Relaxed structures: P63/mmc Ti3AlC2(0001) on I4/mcm FeSn2(110)

6 cells of Ti3AlC2(0001) on 1 of FeSn2(110), with [1-100] along [001]; the film is strained by +0.8% and −0.3% in the plane and +0.0% along its normal. The learned potential PET-MAD placed the film on the substrate, for up to three pairs of terminations. DFT then relaxed up to 6 Å on each side of the interface, with the rest of the substrate held and the rest of the film rigid, and the same atoms of each slab alone.

The interface (12 Al, 24 C, 12 Fe, 24 Sn and 36 Ti atoms), relaxed in r2SCAN+rVV10:
108
Lattice="5.2975 0 0 0 9.2697 0 0 0 44.8" pbc="T T F"
Sn 2.649 0.824 7.096
Sn 2.649 3.811 7.096
Sn 0 5.458 7.096
Sn 0 8.446 7.096
Sn 0 2.317 8.59
Sn 2.649 6.952 8.59
Fe 1.324 0 9.413
Fe 3.973 0 9.413
Fe 1.324 4.635 9.413
Fe 3.973 4.635 9.413
Sn 2.649 2.317 10.237
Sn 0 6.952 10.237
Sn 0 0.824 11.731
Sn 0 3.811 11.731
Sn 2.649 5.458 11.731
Sn 2.649 8.446 11.731
Sn 2.649 2.317 13.225
Sn 0 6.952 13.225
Fe 1.324 0 14.048
Fe 3.973 0 14.048
Fe 1.324 4.635 14.048
Fe 3.973 4.635 14.048
Sn 5.293 2.318 14.902
Sn 2.644 6.952 14.902
Sn 2.649 0.814 16.382
Sn 2.649 3.821 16.382
Sn 0 5.449 16.382
Sn 0.001 8.456 16.381
Sn 0.022 2.319 17.94
Sn 2.671 6.954 17.941
Fe 1.298 0.016 18.804
Fe 1.303 4.621 18.804
Fe 3.949 4.651 18.804
Fe 3.953 9.256 18.804
Sn 2.707 2.318 19.304
Sn 0.058 6.953 19.304
Ti 2.325 0.729 21.448
Ti 4.96 2.319 21.361
Ti 2.325 3.909 21.447
Ti 4.974 5.364 21.447
Ti 2.312 6.954 21.361
Ti 4.974 8.544 21.447
C 4.096 0.799 22.494
C 1.429 2.319 22.467
C 4.096 3.84 22.494
C 1.447 5.434 22.494
C 4.078 6.954 22.467
C 1.447 8.475 22.494
Ti 0.56 0.783 23.78
Ti 3.205 2.319 23.779
Ti 0.56 3.855 23.78
Ti 3.209 5.418 23.78
Ti 0.556 6.954 23.779
Ti 3.209 8.49 23.78
C 2.325 0.774 25.068
C 4.972 2.319 25.067
C 2.325 3.864 25.068
C 4.973 5.409 25.068
C 2.323 6.954 25.067
C 4.973 8.499 25.068
Ti 4.09 0.774 26.14
Ti 1.441 2.319 26.14
Ti 4.09 3.864 26.14
Ti 1.441 5.409 26.14
Ti 4.09 6.954 26.14
Ti 1.441 8.499 26.14
Al 0.566 0.771 28.421
Al 3.214 2.316 28.421
Al 0.566 3.86 28.421
Al 3.214 5.405 28.421
Al 0.566 6.95 28.421
Al 3.214 8.495 28.421
Ti 4.096 0.768 30.703
Ti 1.447 2.313 30.703
Ti 4.096 3.858 30.703
Ti 1.447 5.403 30.703
Ti 4.096 6.948 30.703
Ti 1.447 8.493 30.703
C 2.329 0.768 31.779
C 4.977 2.313 31.779
C 2.329 3.858 31.779
C 4.977 5.403 31.779
C 2.329 6.948 31.779
C 4.977 8.493 31.779
Ti 0.561 0.769 33.067
Ti 3.21 2.314 33.067
Ti 0.561 3.86 33.067
Ti 3.21 5.404 33.067
Ti 0.561 6.949 33.067
Ti 3.21 8.494 33.067
C 4.093 0.767 34.348
C 1.444 2.312 34.348
C 4.093 3.857 34.348
C 1.444 5.402 34.348
C 4.093 6.947 34.348
C 1.444 8.492 34.348
Ti 2.325 0.768 35.432
Ti 4.974 2.313 35.432
Ti 2.325 3.858 35.432
Ti 4.974 5.403 35.432
Ti 2.325 6.948 35.432
Ti 4.974 8.493 35.432
Al 0.56 0.768 37.668
Al 3.208 2.313 37.668
Al 0.56 3.858 37.668
Al 3.208 5.403 37.668
Al 0.56 6.948 37.668
Al 3.208 8.493 37.668

The strained slab of P63/mmc Ti3AlC2(0001) alone (12 Al, 24 C and 36 Ti atoms), relaxed in r2SCAN+rVV10:
72
Lattice="5.2975 0 0 0 9.2697 0 0 0 30.24" pbc="T T F"
Ti 2.319 0.773 7.015
Ti 4.968 2.319 7.015
Ti 2.319 3.863 7.015
Ti 4.968 5.408 7.015
Ti 2.319 6.953 7.015
Ti 4.968 8.498 7.015
C 4.088 0.773 8.03
C 1.439 2.318 8.03
C 4.088 3.863 8.03
C 1.439 5.408 8.03
C 4.088 6.953 8.03
C 1.439 8.498 8.03
Ti 0.556 0.774 9.357
Ti 3.205 2.319 9.357
Ti 0.556 3.864 9.357
Ti 3.205 5.409 9.357
Ti 0.556 6.954 9.357
Ti 3.205 8.498 9.357
C 2.323 0.773 10.634
C 4.971 2.318 10.634
C 2.323 3.863 10.634
C 4.971 5.408 10.634
C 2.323 6.953 10.634
C 4.971 8.498 10.634
Ti 4.089 0.774 11.705
Ti 1.44 2.319 11.705
Ti 4.089 3.864 11.705
Ti 1.44 5.409 11.705
Ti 4.089 6.954 11.705
Ti 1.44 8.498 11.705
Al 0.565 0.77 13.986
Al 3.213 2.315 13.986
Al 0.565 3.86 13.986
Al 3.213 5.405 13.986
Al 0.565 6.95 13.986
Al 3.213 8.495 13.986
Ti 4.095 0.768 16.268
Ti 1.446 2.313 16.268
Ti 4.095 3.858 16.268
Ti 1.446 5.402 16.268
Ti 4.095 6.947 16.268
Ti 1.446 8.492 16.268
C 2.328 0.767 17.344
C 4.976 2.312 17.344
C 2.328 3.857 17.344
C 4.976 5.402 17.344
C 2.328 6.947 17.344
C 4.976 8.492 17.344
Ti 0.56 0.769 18.632
Ti 3.209 2.314 18.632
Ti 0.56 3.859 18.632
Ti 3.209 5.404 18.632
Ti 0.56 6.949 18.632
Ti 3.209 8.494 18.632
C 4.092 0.766 19.912
C 1.443 2.311 19.912
C 4.092 3.856 19.912
C 1.443 5.401 19.912
C 4.092 6.946 19.912
C 1.443 8.491 19.912
Ti 2.324 0.767 20.996
Ti 4.973 2.312 20.996
Ti 2.324 3.857 20.996
Ti 4.973 5.402 20.996
Ti 2.324 6.947 20.996
Ti 4.973 8.492 20.996
Al 0.559 0.767 23.233
Al 3.208 2.312 23.233
Al 0.559 3.857 23.233
Al 3.208 5.402 23.233
Al 0.559 6.947 23.233
Al 3.208 8.492 23.233

The interface (12 Al, 24 C, 12 Fe, 24 Sn and 36 Ti atoms), relaxed in r2SCAN+rVV10:
108
Lattice="5.2975 0 0 0 9.2697 0 0 0 44.8" pbc="T T F"
Sn 2.649 2.317 6.911
Sn 0 6.952 6.911
Fe 1.324 0 7.735
Fe 3.973 0 7.735
Fe 1.324 4.635 7.735
Fe 3.973 4.635 7.735
Sn 0 2.317 8.558
Sn 2.649 6.952 8.558
Sn 2.649 0.824 10.052
Sn 2.649 3.811 10.052
Sn 0 5.458 10.052
Sn 0 8.446 10.052
Sn 0 2.317 11.546
Sn 2.649 6.952 11.546
Fe 1.324 0 12.37
Fe 3.973 0 12.37
Fe 1.324 4.635 12.37
Fe 3.973 4.635 12.37
Sn 2.649 2.317 13.193
Sn 0 6.952 13.193
Sn 0.007 0.839 14.704
Sn 0.007 3.797 14.696
Sn 2.656 5.472 14.701
Sn 2.656 8.43 14.7
Sn 2.655 2.319 16.154
Sn 0.007 6.957 16.153
Fe 3.987 0.012 16.959
Fe 1.337 4.648 16.958
Fe 4.006 4.621 16.958
Fe 1.356 9.257 16.959
Sn 0.018 2.315 18.113
Sn 2.667 6.951 18.112
Sn 2.614 0.776 19.178
Sn 2.613 3.862 19.175
Sn 5.262 5.412 19.179
Sn 5.263 8.497 19.175
Ti 1.677 2.319 21.447
Ti 4.326 6.954 21.447
Ti 4.337 0.767 21.479
Ti 4.337 3.871 21.479
Ti 1.689 5.402 21.479
Ti 1.688 8.505 21.479
C 0.81 0.769 22.52
C 3.438 2.319 22.507
C 0.811 3.869 22.521
C 3.459 5.404 22.521
C 0.79 6.954 22.507
C 3.459 8.504 22.521
Ti 2.571 0.776 23.818
Ti 5.22 2.319 23.816
Ti 2.572 3.862 23.818
Ti 5.22 5.411 23.818
Ti 2.572 6.954 23.816
Ti 5.22 8.497 23.818
C 4.338 0.775 25.1
C 1.688 2.319 25.098
C 4.338 3.863 25.101
C 1.689 5.41 25.101
C 4.337 6.954 25.098
C 1.689 8.498 25.1
Ti 0.807 0.774 26.174
Ti 3.456 2.319 26.174
Ti 0.807 3.864 26.174
Ti 3.456 5.409 26.174
Ti 0.807 6.954 26.174
Ti 3.456 8.499 26.174
Al 2.581 0.77 28.455
Al 5.229 2.315 28.455
Al 2.581 3.86 28.455
Al 5.229 5.405 28.455
Al 2.581 6.95 28.455
Al 5.229 8.495 28.455
Ti 0.814 0.768 30.736
Ti 3.462 2.313 30.736
Ti 0.814 3.858 30.736
Ti 3.462 5.403 30.736
Ti 0.814 6.948 30.736
Ti 3.462 8.493 30.736
C 4.344 0.768 31.813
C 1.695 2.313 31.813
C 4.344 3.858 31.813
C 1.695 5.403 31.813
C 4.344 6.948 31.813
C 1.695 8.493 31.813
Ti 2.576 0.769 33.101
Ti 5.225 2.314 33.101
Ti 2.576 3.859 33.101
Ti 5.225 5.404 33.101
Ti 2.576 6.949 33.101
Ti 5.225 8.494 33.101
C 0.81 0.767 34.381
C 3.459 2.312 34.381
C 0.81 3.857 34.381
C 3.459 5.402 34.381
C 0.81 6.947 34.381
C 3.459 8.492 34.381
Ti 4.34 0.768 35.465
Ti 1.691 2.313 35.465
Ti 4.34 3.858 35.465
Ti 1.691 5.402 35.465
Ti 4.34 6.947 35.465
Ti 1.691 8.492 35.465
Al 2.575 0.768 37.702
Al 5.224 2.312 37.702
Al 2.575 3.857 37.702
Al 5.224 5.402 37.702
Al 2.575 6.947 37.702
Al 5.224 8.492 37.702

The interface (12 Al, 24 C, 12 Fe, 24 Sn and 36 Ti atoms), relaxed in r2SCAN+rVV10:
108
Lattice="5.2975 0 0 0 9.2697 0 0 0 43.2" pbc="T T F"
Sn 2.649 0.824 6.51
Sn 2.649 3.811 6.51
Sn 0 5.458 6.51
Sn 0 8.446 6.51
Sn 0 2.317 8.004
Sn 2.649 6.952 8.004
Fe 1.324 0 8.827
Fe 3.973 0 8.827
Fe 1.324 4.635 8.827
Fe 3.973 4.635 8.827
Sn 2.649 2.317 9.651
Sn 0 6.952 9.651
Sn 0 0.824 11.145
Sn 0 3.811 11.145
Sn 2.649 5.458 11.145
Sn 2.649 8.446 11.145
Sn 2.649 2.317 12.638
Sn 0 6.952 12.638
Fe 1.324 0 13.462
Fe 3.973 0 13.462
Fe 1.324 4.635 13.462
Fe 3.973 4.635 13.462
Sn 5.295 2.318 14.266
Sn 2.647 6.953 14.266
Sn 2.67 0.833 15.776
Sn 2.67 3.803 15.776
Sn 0.022 5.468 15.776
Sn 0.021 8.438 15.777
Sn 0.118 2.317 17.235
Sn 2.767 6.952 17.235
Fe 1.234 0.06 18.083
Fe 1.238 4.573 18.086
Fe 3.883 4.695 18.083
Fe 3.887 9.208 18.086
Sn 3.114 2.325 19.012
Sn 0.466 6.96 19.012
Al 2.272 0.08 20.398
Al 0.708 2.333 20.391
Al 2.275 4.58 20.396
Al 4.921 4.715 20.398
Al 3.357 6.968 20.391
Al 4.923 9.215 20.396
Ti 3.509 2.333 22.447
Ti 0.86 6.967 22.447
Ti 0.869 0.783 22.643
Ti 0.87 3.882 22.643
Ti 3.518 5.418 22.643
Ti 3.519 8.517 22.643
C 4.385 0.81 23.667
C 1.767 2.332 23.664
C 4.385 3.855 23.667
C 1.736 5.444 23.667
C 4.416 6.967 23.664
C 1.736 8.49 23.667
Ti 2.635 0.797 24.947
Ti 5.268 2.333 24.944
Ti 2.635 3.869 24.947
Ti 5.284 5.432 24.947
Ti 2.619 6.967 24.944
Ti 5.284 8.504 24.947
C 0.865 0.788 26.236
C 3.514 2.333 26.236
C 0.865 3.878 26.236
C 3.514 5.423 26.236
C 0.865 6.968 26.236
C 3.514 8.513 26.236
Ti 4.396 0.788 27.312
Ti 1.747 2.333 27.312
Ti 4.396 3.878 27.312
Ti 1.747 5.423 27.312
Ti 4.396 6.968 27.312
Ti 1.747 8.513 27.312
Al 2.627 0.792 29.593
Al 5.276 2.337 29.593
Al 2.627 3.882 29.593
Al 5.276 5.427 29.593
Al 2.627 6.972 29.593
Al 5.276 8.517 29.593
Ti 4.39 0.795 31.875
Ti 1.741 2.34 31.875
Ti 4.39 3.885 31.875
Ti 1.741 5.43 31.875
Ti 4.39 6.975 31.875
Ti 1.741 8.52 31.875
C 0.862 0.795 32.944
C 3.511 2.34 32.944
C 0.862 3.885 32.944
C 3.511 5.43 32.944
C 0.862 6.975 32.944
C 3.511 8.52 32.944
Ti 2.627 0.795 34.22
Ti 5.275 2.34 34.22
Ti 2.627 3.884 34.22
Ti 5.275 5.429 34.22
Ti 2.627 6.974 34.22
Ti 5.275 8.519 34.22
C 4.393 0.794 35.537
C 1.745 2.339 35.537
C 4.393 3.884 35.537
C 1.745 5.429 35.537
C 4.393 6.974 35.537
C 1.745 8.519 35.537
Ti 0.864 0.793 36.571
Ti 3.513 2.338 36.571
Ti 0.864 3.883 36.571
Ti 3.513 5.428 36.571
Ti 0.864 6.973 36.571
Ti 3.513 8.518 36.571

The strained slab of P63/mmc Ti3AlC2(0001) alone (12 Al, 24 C and 36 Ti atoms), relaxed in r2SCAN+rVV10:
72
Lattice="5.2975 0 0 0 9.2697 0 0 0 30.24" pbc="T T F"
Al 2.565 0.759 7.009
Al 5.214 2.304 7.009
Al 2.566 3.848 7.009
Al 5.214 5.394 7.009
Al 2.565 6.938 7.009
Al 5.214 8.483 7.009
Ti 0.788 0.758 9.237
Ti 3.437 2.303 9.237
Ti 0.788 3.848 9.237
Ti 3.437 5.393 9.237
Ti 0.788 6.938 9.237
Ti 3.437 8.483 9.237
C 4.32 0.758 10.325
C 1.671 2.303 10.325
C 4.32 3.848 10.325
C 1.671 5.393 10.325
C 4.32 6.938 10.325
C 1.671 8.483 10.325
Ti 2.554 0.758 11.605
Ti 5.203 2.303 11.605
Ti 2.554 3.848 11.605
Ti 5.203 5.393 11.605
Ti 2.554 6.938 11.605
Ti 5.203 8.483 11.605
C 0.79 0.758 12.898
C 3.438 2.303 12.898
C 0.79 3.848 12.898
C 3.438 5.393 12.898
C 0.79 6.938 12.898
C 3.438 8.483 12.898
Ti 4.32 0.758 13.973
Ti 1.672 2.303 13.973
Ti 4.32 3.848 13.973
Ti 1.672 5.393 13.973
Ti 4.32 6.938 13.973
Ti 1.672 8.483 13.973
Al 2.552 0.763 16.255
Al 5.2 2.308 16.255
Al 2.552 3.853 16.255
Al 5.2 5.398 16.255
Al 2.552 6.942 16.255
Al 5.2 8.488 16.255
Ti 4.315 0.765 18.536
Ti 1.666 2.31 18.536
Ti 4.315 3.855 18.536
Ti 1.666 5.4 18.536
Ti 4.315 6.945 18.536
Ti 1.666 8.49 18.536
C 0.787 0.765 19.605
C 3.436 2.31 19.605
C 0.787 3.855 19.605
C 3.436 5.4 19.605
C 0.787 6.945 19.605
C 3.436 8.49 19.605
Ti 2.552 0.765 20.882
Ti 5.2 2.31 20.882
Ti 2.552 3.855 20.882
Ti 5.2 5.4 20.882
Ti 2.552 6.945 20.882
Ti 5.2 8.49 20.882
C 4.318 0.764 22.199
C 1.669 2.309 22.199
C 4.318 3.854 22.199
C 1.669 5.399 22.199
C 4.318 6.944 22.199
C 1.669 8.489 22.199
Ti 0.789 0.764 23.233
Ti 3.437 2.309 23.233
Ti 0.789 3.854 23.233
Ti 3.437 5.399 23.233
Ti 0.789 6.943 23.233
Ti 3.437 8.489 23.233
